Relaxed point defects in RaHfSe3 (Pnma)

Each is one defect in a periodic cell, named by the atoms that it adds and removes. Nearby atoms may have rearranged, and its site needn't be the most stable one. Unless it was free, the lattice is the bulk crystal's, which may come from another functional.

Hf in place of one Ra atom (Hf13Ra11Se36, charge +2), loosely relaxed in r2SCAN+rVV10:
60
Lattice="9.1806 4.0319 0 0 12.0956 0 0 -4.0319 15.2361" pbc="T T T"
Se 6.041 5.035 0.044
Se 6.1 9.056 0.04
Se 2.89 11.089 0
Se 6.127 13.109 0.027
Hf 1.442 5.033 0.826
Hf 1.434 1.051 0.891
Hf 1.395 9.016 0.887
Se 8.844 7.054 1.59
Se 8.867 11.056 1.565
Se 8.866 15.138 1.577
Ra 5.125 3.024 2.61
Ra 5.117 7.056 2.65
Ra 5.154 11.077 2.585
Se 2.538 1.015 3.191
Se 2.512 5.013 3.166
Se 2.514 9.085 3.187
Se 7.25 13.104 4.329
Se 7.145 5.032 4.424
Se 7.165 9.078 4.426
Ra 0.657 -0.976 4.99
Ra 0.6 3.01 4.991
Ra 0.681 7.028 4.995
Se 4.409 2.988 6.083
Se 4.343 7.055 6.084
Se 4.425 11.128 6.064
Hf 6.239 1.012 6.589
Hf 6.1 5.055 6.719
Hf 6.11 9.044 6.713
Se 7.661 3.031 7.649
Se 1.665 1.011 7.69
Se 1.609 4.995 7.705
Se 7.64 7.048 7.684
Se 1.649 9.111 7.665
Se 7.662 11.103 7.656
Hf 3.193 11.021 8.437
Hf 3.167 3.095 8.462
Hf 3.224 7.043 8.598
Se 5.036 1.012 9.064
Se 4.891 5.046 9.224
Se 4.894 9.057 9.215
Ra 8.55 5.014 10.321
Ra 8.453 9.112 10.314
Ra 8.661 13.168 10.293
Se 1.986 7.044 10.821
Se 2.452 -0.748 10.951
Se 2.441 2.736 10.975
Hf 4.456 1.008 11.443
Se 6.557 7.035 12.037
Se 6.298 2.853 12.054
Se 6.313 11.27 12.05
Ra 3.898 5.048 12.725
Ra 3.92 9.054 12.722
Se 0.132 -3.012 13.643
Se 0.099 0.93 13.631
Se 0.126 5.079 13.634
Hf 7.675 7.035 14.34
Hf 7.605 2.98 14.478
Hf 7.628 11.138 14.477
Se 2.918 -1.005 15.174
Se 2.897 3.007 15.177

Hf in place of one Ra atom (Hf13Ra11Se36, charge +3, atomic moments summing to 0.7 μB), loosely relaxed in r2SCAN+rVV10:
60
Lattice="9.1806 4.0319 0 0 12.0956 0 0 -4.0319 15.2361" pbc="T T T"
Se 6.134 13.11 0.047
Se 6.085 5.038 0.091
Se 6.115 9.064 0.062
Hf 1.443 5.035 0.834
Hf 1.428 1.045 0.891
Hf 1.395 9.023 0.888
Se 8.856 7.056 1.574
Se 8.872 11.062 1.552
Se 8.868 15.146 1.566
Ra 5.128 3.026 2.647
Ra 5.157 11.082 2.624
Ra 5.117 7.059 2.684
Se 2.529 1.015 3.178
Se 2.502 5.01 3.16
Se 2.501 9.092 3.178
Se 7.257 13.103 4.321
Se 7.145 5.037 4.427
Se 7.165 9.079 4.428
Ra 0.647 -0.974 5.01
Ra 0.594 3.014 5.012
Ra 0.675 7.028 5.016
Se 4.405 2.985 6.083
Se 4.343 7.055 6.082
Se 4.419 11.128 6.056
Hf 6.237 1.01 6.582
Hf 6.094 5.055 6.724
Hf 6.102 9.045 6.718
Se 7.653 3.028 7.645
Se 1.674 1.007 7.697
Se 1.607 5.001 7.714
Se 7.631 7.05 7.679
Se 1.644 9.109 7.67
Se 7.655 11.103 7.654
Hf 3.198 11.013 8.429
Hf 3.168 3.101 8.456
Hf 3.225 7.046 8.597
Se 5.036 1.014 9.063
Se 4.889 5.045 9.233
Se 4.9 9.057 9.226
Ra 8.55 5.009 10.293
Ra 8.452 9.108 10.292
Ra 8.653 13.166 10.27
Se 1.981 7.042 10.822
Se 2.447 -0.752 10.955
Se 2.436 2.739 10.978
Hf 4.42 1.003 11.425
Se 6.574 7.03 12.041
Se 6.296 2.837 12.081
Se 6.313 11.282 12.073
Ra 3.913 5.049 12.692
Ra 3.934 9.044 12.684
Se 0.13 -3.013 13.649
Se 0.109 0.93 13.636
Se 0.128 5.076 13.643
Hf 7.675 7.036 14.337
Hf 7.616 2.992 14.448
Hf 7.635 11.127 14.448
Se 2.907 -1.005 15.146
Se 2.895 3.007 15.161
Se 2.888 7.049 15.221
